Relaxed point defects in Nb9B2N8 (P-6m2)

Each is one defect in a periodic cell, named by the atoms that it adds and removes. Nearby atoms may have rearranged, and its site needn't be the most stable one. Unless it was free, the lattice is the bulk crystal's, which may come from another functional.

Cu in place of one Nb atom (B18CuN72Nb80), relaxed in r2SCAN:
171
Lattice="-8.9227 0 0 4.4613 -7.7273 0 0 0 26.339" pbc="T T T"
B 0 -6.867 0.002
B -4.461 -4.299 0
B -1.486 -4.294 0.002
B 1.486 -4.294 0.002
B -5.946 -3.433 0.007
B -2.977 -3.433 0.007
B -5.954 -1.714 0
B -2.969 -1.714 0
B -4.461 -0.861 0.007
B -3.01 -6.889 0.066
B 3.01 -6.889 0.066
B 0 -1.676 0.066
Nb 0 -5.152 1.673
Nb -5.943 -5.145 1.679
Nb -2.98 -5.145 1.679
Nb -7.427 -2.574 1.679
Nb -4.461 -2.576 1.692
Nb -1.496 -2.574 1.679
Nb -5.945 -0.008 1.679
Nb -2.977 -0.008 1.679
Cu 0 0 1.762
N -1.491 -6.012 3.142
N 1.491 -6.012 3.142
N 0 -3.43 3.142
N -4.461 -5.933 3.187
N -5.936 -3.427 3.158
N -2.987 -3.427 3.158
N -7.369 -0.897 3.187
N -4.461 -0.873 3.158
N -1.553 -0.897 3.187
Nb 0 -5.152 4.55
Nb 0 0 4.503
Nb -5.943 -5.148 4.553
Nb -2.98 -5.148 4.553
Nb -7.43 -2.573 4.553
Nb -4.461 -2.576 4.563
Nb -1.493 -2.573 4.553
Nb -5.948 -0.007 4.553
Nb -2.975 -0.007 4.553
N -4.461 -6.015 5.981
N -1.487 -6.01 5.991
N 1.487 -6.01 5.991
N -5.95 -3.435 5.994
N -2.973 -3.435 5.994
N 0 -3.435 5.991
N -7.44 -0.856 5.981
N -4.461 -0.857 5.994
N -1.483 -0.856 5.981
Nb -2.974 -5.153 7.424
Nb 0 -5.152 7.424
Nb 2.974 -5.153 7.424
Nb -4.461 -2.576 7.429
Nb -1.486 -2.575 7.424
Nb 1.486 -2.575 7.424
Nb -5.949 0.001 7.424
Nb -2.973 0.001 7.424
Nb 0 0 7.412
N -4.461 -6.012 8.856
N -1.487 -6.01 8.859
N 1.487 -6.01 8.859
N -5.949 -3.435 8.86
N -2.974 -3.435 8.86
N 0 -3.435 8.859
N -7.437 -0.858 8.856
N -4.461 -0.858 8.86
N -1.485 -0.858 8.856
Nb -2.974 -5.152 10.294
Nb 0 -5.152 10.295
Nb 2.974 -5.152 10.294
Nb -4.461 -2.576 10.296
Nb -1.487 -2.576 10.294
Nb 1.487 -2.576 10.294
Nb -5.949 0 10.294
Nb -2.974 0 10.294
Nb 0 0 10.292
N -4.461 -6.01 11.73
N -1.487 -6.01 11.73
N 1.487 -6.01 11.73
N -5.949 -3.434 11.73
N -2.974 -3.434 11.73
N 0 -3.434 11.73
N -7.436 -0.858 11.73
N -4.461 -0.858 11.73
N -1.487 -0.858 11.73
Nb -2.974 -5.152 13.166
Nb 0 -5.152 13.166
Nb 2.974 -5.152 13.166
Nb -4.461 -2.576 13.166
Nb -1.487 -2.576 13.166
Nb 1.487 -2.576 13.166
Nb -5.949 0 13.166
Nb -2.974 0 13.166
Nb 0 0 13.165
N -4.461 -6.01 14.602
N -1.487 -6.01 14.603
N 1.487 -6.01 14.603
N -5.949 -3.434 14.603
N -2.974 -3.434 14.603
N 0 -3.434 14.603
N -7.436 -0.859 14.602
N -4.461 -0.858 14.603
N -1.487 -0.859 14.602
Nb -2.974 -5.152 16.037
Nb 0 -5.152 16.037
Nb 2.974 -5.152 16.037
Nb -4.461 -2.576 16.037
Nb -1.487 -2.576 16.037
Nb 1.487 -2.576 16.037
Nb -5.948 0 16.037
Nb -2.974 0 16.037
Nb 0 0 16.037
N -4.461 -6.011 17.474
N -1.487 -6.01 17.474
N 1.487 -6.01 17.474
N -5.948 -3.434 17.474
N -2.974 -3.434 17.474
N 0 -3.435 17.474
N -7.436 -0.858 17.474
N -4.461 -0.859 17.474
N -1.487 -0.858 17.474
Nb -2.974 -5.152 18.908
Nb 0 -5.152 18.909
Nb 2.974 -5.152 18.908
Nb -4.461 -2.576 18.908
Nb -1.487 -2.576 18.908
Nb 1.487 -2.576 18.908
Nb -5.949 0 18.908
Nb -2.974 0 18.908
Nb 0 0 18.908
N -4.461 -6.012 20.347
N -1.488 -6.01 20.347
N 1.488 -6.01 20.347
N -5.949 -3.435 20.346
N -2.973 -3.435 20.346
N 0 -3.434 20.347
N -7.437 -0.858 20.347
N -4.461 -0.857 20.346
N -1.486 -0.858 20.347
Nb -1.487 -7.726 21.782
Nb 1.487 -7.726 21.782
Nb -2.973 -5.152 21.782
Nb 0 -5.152 21.785
Nb 2.973 -5.152 21.782
Nb -4.461 -2.576 21.779
Nb -1.486 -2.577 21.782
Nb 1.486 -2.577 21.782
Nb 0 0 21.784
N -4.461 -5.997 23.188
N -1.489 -6.011 23.191
N 1.489 -6.011 23.191
N -5.954 -3.437 23.192
N -2.969 -3.437 23.192
N 0 -3.432 23.191
N -7.425 -0.865 23.188
N -4.461 -0.852 23.192
N -1.498 -0.865 23.188
Nb 0 -5.152 24.666
Nb -5.931 -5.144 24.659
Nb -2.991 -5.144 24.659
Nb -7.421 -2.565 24.659
Nb -4.461 -2.576 24.652
Nb -1.502 -2.565 24.659
Nb -5.951 -0.018 24.659
Nb -2.972 -0.018 24.659
Nb 0 0 24.656
B -4.461 -6.01 26.335
B -1.495 -6.015 26.336
B 1.495 -6.015 26.336
B 0 -3.425 26.336
B -7.436 -0.859 26.335
B -1.487 -0.859 26.335

Cu in place of one B atom (B17CuN72Nb81), relaxed in r2SCAN:
171
Lattice="-8.9227 0 0 4.4613 -7.7273 0 0 0 26.339" pbc="T T T"
B -2.865 -6.93 0.001
B 0.002 -6.867 0
B 2.869 -6.93 0.001
Cu -4.46 -6.009 0.001
B -1.461 -6.01 0
B 1.464 -6.009 0
B -1.486 -4.292 0.001
B 1.488 -4.292 0
B -4.46 -4.168 0.001
B -5.959 -3.412 0
B -2.961 -3.412 0
B 0.002 -3.433 0
B -5.947 -1.717 0
B -2.972 -1.716 0
B 0.002 -1.717 0
B -7.422 -0.879 0
B -4.46 -0.858 0
B -1.498 -0.879 0
Nb 0.002 -5.151 1.695
Nb -2.921 -5.121 1.729
Nb 2.925 -5.121 1.729
Nb -7.434 -2.575 1.695
Nb -4.46 -2.562 1.705
Nb -1.485 -2.575 1.695
Nb 0.002 -0.058 1.729
Nb -5.936 -0.006 1.705
Nb -2.984 -0.006 1.705
N -4.46 -6.009 3.173
N -1.484 -6.016 3.171
N 1.487 -6.016 3.171
N -5.942 -3.429 3.171
N -2.977 -3.429 3.171
N 0.001 -3.434 3.168
N -7.428 -0.856 3.171
N -4.46 -0.858 3.182
N -1.492 -0.856 3.171
Nb -4.46 -7.725 4.578
Nb -5.945 -5.152 4.578
Nb -2.974 -5.152 4.578
Nb 0.002 -5.149 4.574
Nb -4.46 -2.574 4.578
Nb -1.484 -2.576 4.574
Nb 1.487 -2.576 4.574
Nb -5.946 0.001 4.578
Nb -2.974 0 4.578
N -4.46 -6.009 6.01
N -1.485 -6.01 6.008
N 1.488 -6.009 6.008
N -5.947 -3.432 6.008
N -2.973 -3.432 6.008
N 0.002 -3.433 6.005
N -7.433 -0.858 6.008
N -4.46 -0.858 6.009
N -1.486 -0.858 6.008
Nb -5.947 -5.151 7.444
Nb -2.973 -5.151 7.444
Nb 0.001 -5.151 7.443
Nb -7.434 -2.575 7.443
Nb -4.46 -2.575 7.444
Nb -1.486 -2.575 7.443
Nb -8.921 0.001 7.444
Nb -5.947 0.001 7.444
Nb -2.973 0.001 7.444
N -4.46 -6.009 8.874
N -1.486 -6.009 8.874
N 1.488 -6.009 8.874
N -5.947 -3.434 8.874
N -2.973 -3.434 8.874
N 0.001 -3.434 8.873
N -7.434 -0.858 8.874
N -4.46 -0.858 8.874
N -1.486 -0.858 8.874
Nb -5.947 -5.151 10.307
Nb -2.973 -5.151 10.307
Nb 0.001 -5.151 10.306
Nb -7.434 -2.575 10.306
Nb -4.46 -2.575 10.307
Nb -1.486 -2.575 10.306
Nb -8.921 0.001 10.307
Nb -5.947 0.001 10.307
Nb -2.973 0.001 10.307
N -4.46 -6.009 11.738
N -1.486 -6.009 11.738
N 1.488 -6.009 11.737
N -5.947 -3.434 11.738
N -2.973 -3.434 11.738
N 0.001 -3.434 11.737
N -7.434 -0.858 11.738
N -4.46 -0.858 11.737
N -1.486 -0.858 11.737
Nb -5.947 -5.151 13.17
Nb -2.973 -5.151 13.17
Nb 0.001 -5.151 13.17
Nb -7.434 -2.575 13.17
Nb -4.46 -2.575 13.17
Nb -1.486 -2.575 13.17
Nb -8.921 0.001 13.17
Nb -5.947 0.001 13.17
Nb -2.973 0.001 13.17
N -4.46 -6.009 14.603
N -1.486 -6.009 14.603
N 1.488 -6.009 14.603
N -5.947 -3.434 14.603
N -2.973 -3.434 14.603
N 0.001 -3.434 14.603
N -7.434 -0.858 14.603
N -4.46 -0.858 14.603
N -1.486 -0.858 14.603
Nb 1.489 -7.726 16.034
Nb -5.947 -5.151 16.034
Nb -2.973 -5.151 16.033
Nb 0.001 -5.151 16.034
Nb -7.434 -2.575 16.034
Nb -4.46 -2.575 16.033
Nb -1.486 -2.575 16.034
Nb -8.921 0.001 16.033
Nb -5.947 0.001 16.033
N -4.46 -6.009 17.466
N -1.486 -6.009 17.466
N 1.489 -6.009 17.467
N -5.947 -3.434 17.466
N -2.973 -3.434 17.466
N 0.001 -3.434 17.467
N -7.434 -0.858 17.466
N -4.46 -0.858 17.466
N -1.486 -0.858 17.467
Nb -1.486 -7.726 18.896
Nb 1.489 -7.726 18.896
Nb -5.947 -5.151 18.897
Nb -2.973 -5.151 18.896
Nb 0.002 -5.151 18.898
Nb -7.434 -2.575 18.898
Nb -4.46 -2.575 18.896
Nb -1.486 -2.575 18.898
Nb -8.921 0.001 18.897
N -4.46 -6.009 20.33
N -1.485 -6.01 20.332
N 1.488 -6.009 20.332
N -5.947 -3.433 20.332
N -2.973 -3.433 20.332
N 0.002 -3.433 20.335
N -7.433 -0.858 20.332
N -4.46 -0.858 20.331
N -1.486 -0.858 20.332
Nb -4.46 -7.725 21.762
Nb -5.946 -5.151 21.762
Nb -2.974 -5.151 21.762
Nb 0.002 -5.149 21.766
Nb -4.46 -2.574 21.762
Nb -1.484 -2.576 21.766
Nb 1.487 -2.576 21.766
Nb -5.946 0.001 21.762
Nb -2.973 0 21.762
N -4.46 -6.009 23.167
N -1.484 -6.016 23.17
N 1.487 -6.015 23.169
N -5.942 -3.429 23.169
N -2.977 -3.429 23.17
N 0.001 -3.434 23.171
N -7.428 -0.856 23.169
N -4.46 -0.858 23.159
N -1.492 -0.856 23.169
Nb -2.922 -5.122 24.61
Nb 0.002 -5.149 24.645
Nb 2.926 -5.122 24.611
Nb -4.46 -2.561 24.635
Nb -1.484 -2.575 24.645
Nb 1.488 -2.576 24.645
Nb 0.001 -0.057 24.611
Nb -5.935 -0.006 24.635
Nb -2.985 -0.006 24.635

Cu in place of one N atom (B18CuN71Nb81), relaxed in r2SCAN:
171
Lattice="-8.9227 0 0 4.4613 -7.7273 0 0 0 26.339" pbc="T T T"
B -4.46 -0.858 0.008
Nb -2.858 -5.085 1.58
Nb 2.861 -5.085 1.58
Nb 0.001 -0.131 1.58
Nb -1.501 -7.717 1.693
Nb 1.504 -7.718 1.693
Nb 0.001 -5.165 1.676
Nb -7.422 -2.568 1.676
Nb -4.46 -2.593 1.693
Nb -1.498 -2.568 1.676
Cu -4.46 -6.009 3.037
N -1.471 -5.999 3.157
N 1.474 -5.999 3.157
N -5.963 -3.426 3.158
N -2.957 -3.426 3.157
N 0.001 -3.434 3.157
N -7.435 -0.875 3.157
N -4.46 -0.858 3.156
N -1.484 -0.875 3.157
Nb -1.488 -7.725 4.57
Nb 1.491 -7.725 4.57
Nb -2.909 -5.114 4.626
Nb 0.001 -5.147 4.568
Nb 2.912 -5.114 4.626
Nb -4.46 -2.578 4.57
Nb -1.483 -2.577 4.568
Nb 1.485 -2.577 4.568
Nb 0.001 -0.073 4.626
N -4.46 -6.009 6.048
N -1.47 -6.016 6.032
N 1.473 -6.016 6.032
N -5.949 -3.417 6.032
N -2.971 -3.417 6.032
N 0.001 -3.434 6.022
N -7.421 -0.868 6.032
N -4.46 -0.858 6.007
N -1.499 -0.868 6.032
Nb -4.46 -7.721 7.46
Nb -5.943 -5.153 7.46
Nb -2.977 -5.153 7.46
Nb 0.001 -5.152 7.453
Nb -7.433 -2.575 7.453
Nb -4.46 -2.572 7.451
Nb -1.486 -2.575 7.453
Nb -5.944 -0.001 7.451
Nb -2.975 -0.001 7.451
N -4.46 -6.009 8.894
N -1.485 -6.01 8.888
N 1.487 -6.01 8.888
N -5.947 -3.432 8.888
N -2.973 -3.432 8.888
N 0.001 -3.434 8.885
N -7.433 -0.858 8.888
N -4.46 -0.858 8.884
N -1.487 -0.858 8.888
Nb -5.948 -5.15 10.319
Nb -2.972 -5.15 10.319
Nb 0.001 -5.151 10.316
Nb -7.434 -2.575 10.316
Nb -4.46 -2.575 10.316
Nb -1.486 -2.575 10.316
Nb -8.921 0 10.319
Nb -5.947 0.001 10.316
Nb -2.973 0.001 10.316
N -1.485 -6.009 11.75
N 1.488 -6.009 11.75
N -5.947 -3.433 11.75
N -2.973 -3.433 11.75
N 0.001 -3.434 11.748
N -7.434 -0.858 11.75
N -4.46 -0.858 11.748
N -1.486 -0.858 11.75
N -4.46 -6.009 11.75
Nb -4.46 -7.726 13.18
Nb -5.947 -5.151 13.18
Nb -2.973 -5.151 13.18
Nb 0.001 -5.151 13.179
Nb -7.434 -2.575 13.179
Nb -4.46 -2.575 13.179
Nb -1.486 -2.575 13.179
Nb -5.947 0.001 13.179
Nb -2.973 0.001 13.179
N -4.46 -6.009 14.613
N -1.486 -6.009 14.612
N 1.488 -6.009 14.612
N -5.947 -3.433 14.612
N -2.973 -3.433 14.612
N 0.001 -3.434 14.612
N -7.434 -0.858 14.612
N -4.46 -0.858 14.612
N -1.486 -0.858 14.612
Nb -4.46 -7.726 16.042
Nb -1.486 -7.726 16.042
Nb 1.489 -7.726 16.042
Nb -5.947 -5.151 16.042
Nb -2.973 -5.151 16.042
Nb 0.001 -5.151 16.042
Nb -7.434 -2.575 16.042
Nb -4.46 -2.575 16.042
Nb -1.486 -2.575 16.042
N -4.46 -6.009 17.475
N -1.486 -6.009 17.475
N 1.489 -6.009 17.475
N -5.947 -3.433 17.475
N -2.973 -3.433 17.475
N 0.001 -3.434 17.475
N -7.434 -0.858 17.475
N -4.46 -0.858 17.475
N -1.486 -0.858 17.475
Nb -4.46 -7.726 18.905
Nb -1.486 -7.726 18.905
Nb 1.489 -7.726 18.905
Nb -5.947 -5.151 18.905
Nb -2.973 -5.151 18.905
Nb 0.001 -5.151 18.905
Nb -7.434 -2.575 18.905
Nb -4.46 -2.575 18.905
Nb -1.486 -2.575 18.905
N -4.46 -6.009 20.338
N -1.486 -6.01 20.339
N 1.489 -6.01 20.339
N -5.946 -3.434 20.339
N -2.973 -3.434 20.339
N 0.001 -3.433 20.335
N -7.434 -0.857 20.339
N -4.46 -0.858 20.335
N -1.486 -0.857 20.339
Nb -1.487 -7.726 21.771
Nb 1.49 -7.726 21.771
Nb -5.948 -5.15 21.77
Nb -2.972 -5.15 21.77
Nb 0.001 -5.152 21.769
Nb -7.433 -2.574 21.769
Nb -4.46 -2.576 21.771
Nb -1.487 -2.574 21.769
Nb -8.921 0 21.77
N -4.46 -6.009 23.181
N -1.488 -6.01 23.167
N 1.491 -6.01 23.167
N -5.945 -3.435 23.167
N -2.974 -3.435 23.167
N 0.002 -3.433 23.172
N -7.434 -0.856 23.167
N -4.46 -0.858 23.166
N -1.485 -0.856 23.167
Nb -4.46 -7.721 24.644
Nb -5.942 -5.153 24.644
Nb -2.978 -5.153 24.644
Nb 0.002 -5.136 24.631
Nb -4.46 -2.554 24.643
Nb -1.473 -2.582 24.631
Nb 1.476 -2.582 24.631
Nb -5.929 -0.01 24.643
Nb -2.991 -0.01 24.643
B -2.969 -6.87 26.331
B 0.002 -6.872 26.319
B 2.972 -6.87 26.331
B -4.46 -6.009 26.332
B -1.469 -6.017 26.288
B 1.472 -6.017 26.288
B -4.46 -4.287 26.331
B -1.478 -4.288 26.304
B 1.481 -4.288 26.304
B -5.949 -3.415 26.288
B -2.971 -3.415 26.288
B 0.002 -3.433 26.309
B -5.943 -1.714 26.319
B -2.976 -1.714 26.319
B 0.001 -1.725 26.304
B -7.419 -0.868 26.288
B -1.5 -0.868 26.288
